Relaxed structures from a DFT study of interstitial H near the interface of amorphous Al2O3 on amorphous InGa3Zn2O8

They can include metastable forms and reference structures, such as a clean host or a free molecule. Learned potentials proposed many of the starting structures, and made any amorphous part.

A periodic cell (Al52Ga30HIn10O158Zn20, charge +1), relaxed in r2SCAN:
271
Lattice="11 0 0 0 11 0 0 0 25.3497" pbc="T T T"
O 7.857 9.37 0.203
Ga 8.32 3.93 0.282
O 0.277 9.91 0.285
In 2.503 3.899 0.442
O 5.572 7.192 0.634
Zn 7.522 0.308 0.657
Zn 3.593 0.672 0.697
Ga 9.577 9.093 0.927
Ga 5.524 5.24 0.955
Ga 3.45 7.356 0.978
O 3.671 5.476 1.132
O 8.948 5.5 1.108
O 5.808 3.201 1.199
O 1.526 7.737 1.17
In 10.996 6.205 1.259
O 8.98 2.849 1.628
O 2.996 2.288 1.68
Zn 10.923 2.873 1.721
O 3.288 10.081 1.717
O 0.351 0.994 1.779
Zn 1.434 9.696 1.911
O 8.98 10.553 2.122
O 6.27 0.349 2.165
O 0.799 4.467 2.313
O 9.869 7.796 2.324
Ga 6.039 2.091 2.614
O 6.001 5.525 2.779
Zn 8.298 6.392 2.759
O 3.944 7.809 2.764
O 7.254 8 3.054
Ga 10.274 0.37 3.173
Zn 8.703 3.645 3.329
Ga 5.627 7.295 3.356
Ga 3.855 9.849 3.441
Ga 2.826 2.005 3.464
In 7.291 10.015 3.453
O 0.375 9.828 3.608
O 0.949 6.717 3.84
O 7.274 2.429 3.947
O 4.65 2.537 3.859
Zn 4.789 4.575 3.907
Ga 10.706 8.066 3.969
O 2.867 0.33 4.121
Ga 1.274 4.811 4.072
O 9.997 1.871 4.279
O 8.706 5.243 4.305
Zn 2.796 7.13 4.298
O 5.427 9.741 4.381
O 1.753 2.946 4.577
O 3.112 5.213 4.662
O 8.677 10.67 4.918
O 2.964 8.897 5.031
Zn 1.615 10.328 5.135
Ga 8.306 1.507 5.227
O 5.179 7.208 5.173
Ga 5.487 2.436 5.563
O 5.902 4.249 5.616
O 10.057 7.995 5.656
O 0.524 4.708 5.814
Zn 10.69 2.925 5.873
Ga 4.633 8.842 5.976
O 6.648 1.124 6.114
In 7.805 4.992 6.227
Zn 4.8 5.845 6.417
O 8.749 2.861 6.505
In 2.44 3.86 6.527
Zn 10.76 6.319 6.628
O 4.036 2.418 6.726
In 9.121 9.559 6.7
O 0.589 10.286 6.714
O 4.547 10.435 6.994
O 7.091 9.142 7.213
O 0.947 2.476 7.446
Ga 6.326 10.798 7.407
O 9.197 5.723 7.501
O 1.337 7.04 7.526
O 6.317 5.989 7.649
Zn 1.504 0.615 7.747
O 3.637 5.077 7.747
O 4.232 8.031 7.781
Ga 0.862 8.74 7.802
O 8.819 0.245 8.075
Ga 4.425 1.901 8.441
In 8.035 2.223 8.494
O 10.117 8.878 8.505
O 6.115 1.168 8.702
Zn 2.917 6.702 8.718
Ga 3.869 9.765 8.668
In 6.191 7.797 8.787
O 3.129 0.711 8.884
Ga 5.453 4.809 8.956
O 2.054 9.457 8.958
O 7.133 3.995 9.109
Ga 0.366 2.739 9.225
Zn 8.793 5.145 9.284
O 9.649 3.223 9.544
O 5.502 9.698 9.626
O 0.242 0.857 9.689
O 4.488 3.271 9.662
O 1.615 3.947 9.842
Ga 9.58 10.916 9.777
Ga 9.524 7.895 9.947
O 4.871 6.281 9.956
O 7.811 7.25 9.976
O 10.167 6.245 10.343
Zn 1.88 10.989 10.346
Zn 6.297 0.255 10.558
O 8.211 1.003 10.565
O 2.291 6.896 10.746
Ga 3.077 3.316 10.831
O 9.772 9.469 11.011
In 0.805 5.405 11.225
O 2.998 9.818 11.361
O 2.417 1.722 11.512
In 9.143 2.606 11.672
Zn 7.724 6.3 11.745
Ga 4.285 6.395 11.732
Ga 2.222 8.325 11.999
O 5.334 1.054 12.056
O 10.952 3.585 12.061
O 8.156 4.464 12.142
O 3.505 4.642 12.053
O 5.973 6.915 12.396
Zn 3.653 0.257 12.47
O 10.275 1.054 12.823
Ga 1.058 1.498 12.82
Ga 9.816 9.095 12.863
O 8.412 7.871 12.975
O 0.605 8.331 13.01
O 3.461 7.454 13.102
O 0.739 5.648 13.342
Ga 6.169 1.85 13.45
Ga 6.643 8.218 13.543
O 2.007 0.062 13.557
O 8.017 2.101 13.636
O 5.97 3.662 13.726
Al 0.126 4.075 13.816
Al 7.806 4.088 13.833
Zn 4.098 4.153 13.779
O 6.277 9.981 13.891
O 1.333 2.796 14.033
Al 0.752 7.082 14.306
H 4.254 9.694 14.482
O 9.669 10.018 14.456
Ga 9.413 0.938 14.586
O 9.52 4.05 14.594
O 7.482 5.6 14.801
Al 3.779 7.493 14.988
O 3.48 9.334 14.954
O 5.469 1.349 15.15
O 4.185 5.691 15.091
O 5.759 7.58 15.149
Al 2.094 10.502 15.217
O 10.345 7.276 15.315
O 2.094 6.859 15.388
Al 6.388 10.824 15.424
O 3.284 3.433 15.515
Al 5.877 5.753 15.652
Al 8.797 6.468 15.703
Al 1.473 2.534 15.805
O 8.014 0.352 15.922
O 10.538 1.906 15.876
O 0.815 4.3 15.896
Al 2.518 5.122 15.866
Al 9.971 8.984 15.944
O 0.735 9.622 15.998
O 2.32 1.01 16.05
O 8.297 8.187 16.103
Al 4.781 2.7 16.182
Al 9.838 3.568 16.375
O 5.837 4.103 16.51
O 5.709 9.747 16.626
Al 6.648 8.186 16.74
O 9.021 5.183 16.942
O 8.145 2.858 16.959
O 4.023 7.672 17.079
O 6.705 6.35 17.21
Al 7.361 4.398 17.378
Al 8.011 1.196 17.492
O 2.9 10.214 17.507
O 2.631 5.25 17.617
Al 4.324 9.305 17.618
O 4.379 1.942 17.686
Al 1.175 9.622 17.74
O 1.602 2.577 17.777
Al 2.735 1.052 17.898
Al 2.835 6.912 18.14
O 10.25 9.13 18.071
O 10.394 3.49 18.199
Al 1.232 4.329 18.341
O 1.454 7.983 18.285
O 6.611 0.576 18.377
O 9.451 0.84 18.453
Al 10.998 1.817 18.519
O 6.893 8.5 18.5
O 0.964 0.21 18.561
O 0.198 5.76 18.566
Al 9.547 5.069 18.938
Al 7.312 6.791 18.953
Al 10.803 7.45 18.975
O 7.585 4.754 19.103
O 9.057 6.868 19.101
Al 5.222 1.524 19.221
Al 9.582 10.293 19.325
O 4.677 9.342 19.406
Al 6.495 9.975 19.544
O 3.421 0.917 19.656
O 3.52 6.775 19.755
O 1.926 4.262 20.08
O 6.025 6.393 20.117
O 0.546 1.904 20.235
O 6.078 2.815 20.189
O 8.116 10.205 20.242
Al 1.101 0.166 20.455
Al 6.223 4.625 20.537
O 5.67 0.362 20.611
Al 4.944 7.776 20.55
O 2.199 9.744 20.582
O 9.889 4.725 20.663
O 0.248 7.486 20.7
Al 3.871 10.492 20.7
Al 3.019 5.473 20.826
O 10.571 10.306 20.753
Al 1.375 3.026 21.247
O 6.323 8.79 21.217
O 4.442 4.551 21.36
Al 1.795 8.172 21.524
Al 6.679 1.677 21.567
Al 0.14 5.82 21.557
O 3.717 8.259 21.818
O 1.906 6.275 21.938
Al 7.697 9.648 21.882
O 8.359 2.367 21.957
O 7.274 4.87 22.027
Al 8.954 4.223 22.096
O 1.086 0.431 22.259
O 2.754 2.456 22.259
O 0.491 3.985 22.403
O 3.958 10.939 22.509
Al 10.705 10.219 22.583
O 7.07 0.128 22.748
Al 4.212 3.373 22.666
O 9.164 9.082 22.716
O 9.856 5.982 22.813
O 5.697 2.437 22.862
O 0.893 8.856 23.028
Al 2.54 0.842 23.061
O 5.082 6.411 23.284
Al 6.643 5.769 23.421
Al 4.272 7.913 23.442
Al 9.328 7.48 23.539
Al 5.434 10.827 23.52
Al 8.776 1.756 23.581
O 10.066 0.561 23.905
O 9.327 3.61 23.935
O 7.636 7.14 23.969
O 5.501 9.125 24.02
Al 0.1 3.988 24.085
O 4.101 3.49 24.429
O 2.961 8.036 24.603
O 2.15 0.566 24.716
Al 5.748 2.584 24.772
O 6.696 4.616 24.819
Al 1.127 8.413 24.776
O 5.179 0.847 24.931
O 7.574 1.944 24.879
O 0.963 5.198 24.996
O 10.337 7.721 24.979
Al 6.651 8.206 25.03
O 0.581 2.626 25.109
Al 0.455 0.767 25.268

A periodic cell (Al52Ga30HIn10O158Zn20, charge +1), relaxed in r2SCAN:
271
Lattice="11 0 0 0 11 0 0 0 25.3497" pbc="T T T"
Ga 8.365 3.913 0.233
O 7.874 9.392 0.22
O 0.285 9.915 0.286
In 2.512 3.909 0.442
Zn 7.568 0.345 0.716
Zn 3.611 0.68 0.676
O 5.606 7.198 0.717
Ga 9.586 9.099 0.931
Ga 5.542 5.242 0.963
Ga 3.433 7.345 1.007
O 5.794 3.2 1.213
O 3.683 5.474 1.165
O 8.946 5.472 1.159
In 10.978 6.196 1.244
O 1.512 7.732 1.2
O 8.967 2.829 1.625
O 2.992 2.29 1.673
Zn 10.911 2.88 1.694
O 3.286 10.114 1.731
O 0.358 1 1.765
Zn 1.438 9.705 1.909
O 8.977 10.561 2.142
O 6.264 0.352 2.172
O 0.787 4.469 2.316
O 9.856 7.8 2.325
Ga 6.021 2.092 2.621
O 5.999 5.511 2.802
Zn 8.293 6.404 2.768
O 3.924 7.826 2.78
O 7.246 8.001 3.102
Ga 10.285 0.386 3.154
Zn 8.662 3.669 3.29
Ga 5.612 7.286 3.334
Ga 2.803 2 3.449
Ga 3.838 9.868 3.454
In 7.271 10.015 3.466
O 0.361 9.832 3.602
O 4.628 2.531 3.864
Zn 4.751 4.568 3.884
O 0.927 6.718 3.882
O 7.251 2.437 3.963
Ga 10.689 8.075 3.963
O 2.834 0.339 4.138
Ga 1.253 4.813 4.073
O 9.989 1.848 4.288
O 8.7 5.237 4.312
Zn 2.777 7.139 4.308
O 5.403 9.79 4.407
O 1.739 2.944 4.57
O 3.093 5.214 4.668
O 2.934 8.911 5.038
O 8.618 10.674 4.95
Zn 1.576 10.331 5.136
Ga 8.296 1.516 5.228
O 5.152 7.231 5.161
Ga 5.475 2.448 5.561
O 5.872 4.262 5.613
O 10.016 7.994 5.644
O 0.506 4.687 5.822
Zn 10.684 2.902 5.856
Ga 4.602 8.857 5.973
O 6.649 1.175 6.176
In 7.777 4.987 6.209
Zn 4.762 5.857 6.382
O 8.748 2.866 6.512
In 2.424 3.829 6.512
Zn 10.723 6.311 6.572
O 4.033 2.411 6.736
In 9.091 9.556 6.698
O 0.517 10.273 6.698
O 4.52 10.444 7.01
O 7.057 9.15 7.223
O 0.93 2.429 7.435
Ga 6.297 10.805 7.402
O 9.156 5.756 7.487
O 1.293 7.029 7.492
O 6.274 6.005 7.639
Zn 1.498 0.562 7.739
O 3.612 5.067 7.722
O 4.177 8.037 7.773
Ga 0.814 8.722 7.78
O 8.807 0.23 8.089
Ga 4.418 1.884 8.449
In 7.992 2.186 8.478
O 10.077 8.852 8.515
Zn 2.849 6.68 8.695
Ga 3.828 9.765 8.676
O 6.09 1.125 8.754
In 6.136 7.811 8.763
O 3.104 0.722 8.896
Ga 5.387 4.809 8.889
O 1.995 9.514 8.894
O 7.074 3.974 9.041
Ga 0.325 2.703 9.192
Zn 8.748 5.059 9.204
O 9.609 3.19 9.546
O 4.46 3.277 9.648
O 0.194 0.854 9.735
O 5.426 9.664 9.675
O 1.545 3.94 9.827
Ga 9.555 10.876 9.786
O 4.742 6.276 9.906
Ga 9.437 7.877 9.933
O 7.701 7.347 10.021
Zn 1.848 0.016 10.35
O 9.931 6.175 10.432
Zn 6.282 0.181 10.613
O 8.189 0.946 10.594
O 1.969 6.904 10.618
Ga 3.032 3.333 10.789
O 9.75 9.431 11.028
In 0.657 5.364 11.206
O 2.903 9.781 11.327
O 2.443 1.733 11.496
In 9.14 2.514 11.687
Zn 7.923 6.154 11.661
Ga 4.395 6.285 11.705
Ga 2.102 8.264 11.876
O 3.497 4.625 12.045
O 10.972 3.5 12.086
O 5.35 0.895 12.191
O 8.138 4.312 12.161
O 6.078 6.645 12.364
Zn 3.638 0.141 12.487
Ga 1.07 1.577 12.774
O 10.309 1.025 12.878
O 3.503 7.471 12.864
Ga 9.78 9.036 12.871
O 8.551 7.641 12.97
O 0.583 8.347 13.068
O 0.555 5.673 13.334
Ga 6.733 8.013 13.384
O 1.96 0.084 13.492
Ga 6.216 1.684 13.567
O 6.839 9.813 13.647
O 8.033 2.013 13.7
O 5.968 3.527 13.825
Al 0.123 4.059 13.85
Zn 4.102 4.054 13.75
Al 7.809 4.006 13.866
O 1.379 2.818 14.049
Al 0.621 7.076 14.35
O 9.555 9.957 14.504
Ga 9.514 1.005 14.624
O 9.521 3.928 14.604
Al 3.748 7.506 14.644
O 7.498 5.578 14.771
O 4.172 5.705 14.959
O 5.716 7.564 15.005
O 3.405 9.296 15.041
Al 2.061 10.519 15.112
O 2.107 6.885 15.246
O 5.4 1.428 15.272
Al 7.446 9.945 15.265
O 3.283 3.482 15.55
Al 5.869 5.762 15.541
O 10.263 7.321 15.47
H 5.521 0.589 15.755
Al 1.532 2.549 15.826
Al 2.532 5.195 15.837
Al 8.634 6.563 15.827
O 10.625 1.923 15.938
O 0.844 4.346 15.888
O 8.21 0.357 15.968
O 2.367 0.987 16.043
O 8.119 8.407 16.036
O 0.752 9.706 16.017
Al 10.057 9.036 16.068
Al 4.765 2.832 16.267
O 5.898 9.841 16.308
Al 9.869 3.588 16.394
O 5.822 4.218 16.552
Al 4.202 9.478 16.608
O 9.046 5.187 16.919
Al 6.327 8.136 16.853
O 8.129 2.871 16.953
O 6.864 6.41 17.091
O 4.377 7.798 17.157
Al 7.389 4.431 17.378
Al 8.019 1.214 17.502
O 2.721 5.4 17.579
O 3.059 10.249 17.601
O 4.387 2.032 17.738
Al 1.315 9.678 17.743
O 1.659 2.625 17.769
Al 2.789 1.075 17.935
O 10.29 9.152 18.037
O 10.402 3.499 18.194
Al 3.068 7.06 18.157
O 1.565 8.006 18.183
O 6.59 0.605 18.333
Al 1.346 4.394 18.329
O 1.036 0.251 18.548
O 9.457 0.846 18.49
Al 0.022 1.842 18.513
O 0.25 5.765 18.537
O 6.903 8.546 18.484
Al 9.594 5.091 18.928
Al 10.91 7.461 18.918
Al 7.39 6.867 18.966
O 9.136 6.92 19.02
O 7.622 4.845 19.081
Al 5.236 1.579 19.26
Al 9.566 10.275 19.335
Al 6.472 10.082 19.431
O 3.493 0.947 19.697
O 4.823 9.384 19.691
O 3.58 6.833 19.801
O 6.092 2.943 20.134
O 1.994 4.285 20.062
O 6.071 6.469 20.089
O 0.588 1.927 20.224
O 8.08 10.089 20.221
Al 1.107 0.184 20.464
Al 6.248 4.729 20.543
O 0.319 7.523 20.639
O 2.199 9.754 20.569
O 5.842 0.499 20.652
O 9.895 4.759 20.656
Al 5.025 7.861 20.669
O 10.565 10.342 20.747
Al 3.867 10.479 20.708
Al 3.049 5.525 20.835
Al 1.401 3.063 21.239
O 4.475 4.621 21.387
Al 6.692 1.857 21.503
Al 0.147 5.868 21.532
Al 1.838 8.179 21.54
O 6.38 8.613 21.61
O 1.902 6.277 21.937
O 3.696 8.245 21.901
Al 7.73 9.606 21.904
O 8.371 2.377 21.98
O 7.298 4.91 22.034
Al 8.993 4.255 22.146
O 1.123 0.432 22.256
O 2.778 2.488 22.255
O 0.484 3.998 22.388
O 4.015 10.962 22.494
Al 10.741 10.207 22.585
Al 4.226 3.424 22.677
O 9.217 9.084 22.716
O 9.875 6.073 22.752
O 7.219 0.129 22.862
O 5.724 2.497 22.852
O 0.923 8.854 23.035
Al 2.582 0.861 23.052
O 5.093 6.413 23.401
Al 8.556 1.391 23.473
Al 6.667 5.787 23.453
Al 4.297 7.93 23.503
Al 5.481 10.828 23.533
Al 9.333 7.5 23.555
O 10.057 0.502 23.87
O 9.332 3.806 23.951
Al 0.099 3.986 24.077
O 7.665 7.134 24.05
O 5.47 9.165 24.149
O 4.107 3.51 24.435
O 2.963 8.029 24.647
O 2.162 0.574 24.701
Al 5.769 2.625 24.776
O 6.693 4.596 24.83
Al 1.136 8.407 24.788
O 5.186 0.891 24.904
O 7.602 1.943 24.873
O 0.98 5.189 24.996
O 10.352 7.72 24.991
O 0.563 2.616 25.093
Al 6.659 8.216 25.078
Al 0.457 0.77 25.243

A periodic cell (Al52Ga30HIn10O158Zn20, charge +1), relaxed in r2SCAN:
271
Lattice="11 0 0 0 11 0 0 0 25.3497" pbc="T T T"
Ga 8.356 3.897 0.224
O 7.857 9.374 0.227
O 0.281 9.896 0.279
In 2.507 3.897 0.431
Zn 7.556 0.333 0.716
Zn 3.606 0.678 0.693
O 5.59 7.181 0.71
Ga 9.578 9.088 0.927
Ga 5.533 5.227 0.968
Ga 3.434 7.33 1.004
O 5.778 3.198 1.21
O 3.675 5.457 1.169
O 8.931 5.459 1.155
O 1.509 7.714 1.199
In 10.969 6.182 1.251
O 8.972 2.819 1.613
O 2.983 2.291 1.681
Zn 10.917 2.865 1.692
O 3.288 10.098 1.728
O 0.355 0.984 1.76
Zn 1.438 9.692 1.897
O 8.972 10.553 2.132
O 6.26 0.356 2.183
O 0.768 4.46 2.331
O 9.852 7.792 2.328
Ga 6.024 2.099 2.621
O 5.996 5.51 2.806
Zn 8.284 6.412 2.754
O 3.919 7.813 2.784
Ga 10.28 0.374 3.15
O 7.236 8 3.098
Zn 8.675 3.696 3.26
Ga 5.606 7.284 3.348
Ga 2.807 2.008 3.459
Ga 3.84 9.86 3.451
In 7.269 10.013 3.465
O 0.365 9.824 3.59
O 4.632 2.542 3.868
O 7.267 2.468 3.938
Zn 4.747 4.575 3.893
O 0.928 6.713 3.887
Ga 10.692 8.07 3.961
O 2.853 0.341 4.133
Ga 1.249 4.808 4.082
O 10.006 1.849 4.274
O 8.718 5.255 4.297
Zn 2.775 7.135 4.319
O 5.403 9.771 4.407
O 1.74 2.942 4.586
O 3.091 5.21 4.681
O 8.635 10.686 4.923
O 2.93 8.909 5.043
Zn 1.579 10.344 5.114
Ga 8.304 1.534 5.193
O 5.146 7.226 5.175
Ga 5.475 2.461 5.562
O 5.891 4.27 5.62
O 10.037 8.012 5.65
Zn 10.719 2.881 5.845
O 0.511 4.689 5.836
Ga 4.594 8.855 5.979
O 6.65 1.166 6.119
In 7.806 4.996 6.192
Zn 4.795 5.85 6.407
O 8.756 2.88 6.481
In 2.433 3.862 6.533
Zn 10.736 6.321 6.58
O 4.038 2.433 6.742
In 9.111 9.59 6.683
O 0.529 10.31 6.676
O 4.516 10.45 7.003
O 7.081 9.175 7.214
O 0.958 2.429 7.438
Ga 6.296 10.819 7.368
O 9.168 5.767 7.484
O 1.31 7.052 7.485
Zn 1.56 0.571 7.724
O 3.631 5.094 7.749
O 6.308 6.01 7.655
Ga 0.829 8.75 7.74
O 4.202 8.051 7.8
O 8.859 0.27 8.064
In 8.027 2.218 8.438
Ga 4.443 1.92 8.454
O 10.101 8.892 8.495
O 6.123 1.163 8.699
Zn 2.878 6.714 8.685
Ga 3.855 9.786 8.691
In 6.178 7.829 8.769
O 2.007 9.57 8.842
O 3.148 0.748 8.926
Ga 5.447 4.836 8.936
O 7.121 3.987 9.099
Ga 0.362 2.716 9.198
Zn 8.766 5.111 9.227
O 9.638 3.209 9.506
O 5.479 9.696 9.645
O 4.511 3.303 9.659
O 0.227 0.882 9.765
O 1.612 3.955 9.789
Ga 9.593 10.902 9.76
Ga 9.495 7.908 9.917
O 4.853 6.3 9.965
O 7.764 7.361 10.007
Zn 1.858 0.005 10.342
O 10.018 6.218 10.382
Zn 6.312 0.222 10.552
O 8.204 0.957 10.561
O 2.062 6.95 10.595
Ga 3.085 3.367 10.797
O 9.835 9.463 11.005
In 0.741 5.405 11.117
O 2.998 9.772 11.255
O 2.462 1.784 11.517
In 9.104 2.563 11.621
Zn 7.89 6.297 11.728
Ga 4.484 6.35 11.766
O 10.994 3.487 11.945
Ga 2.21 8.274 11.891
O 5.318 1.03 12.039
O 3.528 4.68 12.04
O 8.239 4.438 12.163
Zn 3.649 0.192 12.384
O 6.121 6.856 12.436
Ga 1.038 1.612 12.735
O 10.265 1.108 12.836
Ga 9.866 9.105 12.849
O 3.522 7.453 12.957
O 8.534 7.821 12.984
O 0.683 8.367 13.069
O 0.544 5.654 13.244
O 1.897 0.035 13.345
Ga 6.159 1.859 13.403
Ga 6.766 8.227 13.536
O 7.999 2.098 13.637
Al 0.029 4.048 13.646
O 5.983 3.67 13.69
Zn 4.105 4.125 13.758
Al 7.826 4.068 13.84
O 6.587 10.027 13.77
O 1.29 2.877 14.048
Al 0.687 7.03 14.281
O 9.723 10.029 14.438
Ga 9.432 0.945 14.572
O 9.556 3.985 14.604
O 7.525 5.587 14.802
Al 3.764 7.469 14.795
Al 1.904 10.311 14.917
O 4.228 5.675 15.032
O 3.342 9.275 15.033
O 5.459 1.347 15.123
O 5.772 7.602 15.081
H 3.177 1.166 15.22
O 2.106 6.753 15.23
Al 6.489 10.841 15.3
O 10.347 7.288 15.368
O 3.326 3.379 15.513
Al 5.909 5.783 15.621
O 2.366 0.929 15.694
Al 1.423 2.532 15.816
Al 8.775 6.504 15.759
O 8.074 0.38 15.909
O 10.595 1.883 15.893
Al 2.588 5.114 15.883
Al 9.943 9.005 15.961
O 0.682 9.695 16.025
O 0.898 4.279 16.138
O 8.265 8.233 16.081
Al 4.852 2.719 16.219
Al 9.877 3.563 16.4
O 5.876 4.125 16.508
O 5.738 9.813 16.486
Al 6.588 8.223 16.738
Al 4.065 9.4 16.68
O 9.059 5.174 16.936
O 8.179 2.864 16.968
O 4.086 7.692 16.989
O 6.751 6.38 17.168
Al 7.4 4.417 17.381
Al 8.052 1.2 17.489
O 2.729 5.314 17.62
O 2.936 10.321 17.556
O 4.379 1.93 17.695
O 1.656 2.434 17.721
Al 1.203 9.653 17.752
Al 2.797 1.041 18.129
O 10.275 9.134 18.081
O 10.444 3.46 18.213
Al 1.257 4.354 18.216
Al 2.961 6.995 18.151
O 1.507 7.994 18.208
O 6.622 0.606 18.329
O 9.46 0.809 18.486
O 0.217 5.759 18.549
O 6.911 8.547 18.458
O 0.993 0.196 18.632
Al 0.013 1.79 18.565
Al 7.341 6.85 18.935
Al 10.854 7.453 18.938
Al 9.569 5.083 18.957
O 7.617 4.794 19.09
O 9.09 6.891 19.064
Al 5.271 1.546 19.247
Al 6.462 10.051 19.417
Al 9.552 10.241 19.357
O 4.79 9.364 19.645
O 3.527 0.939 19.766
O 3.553 6.818 19.779
O 1.96 4.235 20.002
O 6.085 2.91 20.134
O 6.051 6.444 20.085
O 8.061 10.068 20.226
O 0.577 1.89 20.266
Al 1.058 0.14 20.529
Al 6.237 4.704 20.532
O 5.846 0.457 20.642
Al 4.993 7.832 20.637
O 2.184 9.744 20.6
O 9.883 4.719 20.671
O 0.282 7.507 20.659
Al 3.868 10.428 20.746
Al 3.021 5.476 20.773
O 10.517 10.321 20.799
Al 1.395 3.062 21.231
O 4.449 4.587 21.356
Al 6.68 1.819 21.508
Al 0.133 5.842 21.537
Al 1.816 8.148 21.537
O 6.339 8.613 21.579
O 1.9 6.244 21.899
O 3.684 8.245 21.885
Al 7.701 9.584 21.902
O 8.356 2.354 21.981
O 7.276 4.886 22.032
Al 8.966 4.228 22.149
O 1.097 0.388 22.31
O 2.76 2.462 22.251
O 0.5 3.998 22.392
O 4.008 10.948 22.514
Al 10.706 10.168 22.627
Al 4.209 3.404 22.661
O 9.178 9.057 22.739
O 5.706 2.473 22.846
O 9.862 6.044 22.764
O 7.201 0.115 22.865
O 0.897 8.808 23.042
Al 2.569 0.845 23.066
Al 6.645 5.768 23.446
O 5.073 6.393 23.383
Al 8.542 1.378 23.48
Al 4.287 7.914 23.488
Al 9.316 7.471 23.564
Al 5.471 10.815 23.551
O 10.03 0.479 23.897
O 9.326 3.775 23.944
O 7.645 7.111 24.049
Al 0.092 3.976 24.074
O 5.463 9.145 24.143
O 4.095 3.496 24.422
O 2.957 8.008 24.641
O 2.162 0.568 24.719
Al 5.756 2.617 24.771
O 6.681 4.579 24.824
Al 1.128 8.378 24.791
O 5.182 0.88 24.919
O 7.585 1.935 24.875
O 0.967 5.179 25.002
O 10.334 7.7 25.001
O 0.561 2.605 25.087
Al 6.647 8.198 25.078
Al 0.45 0.756 25.244
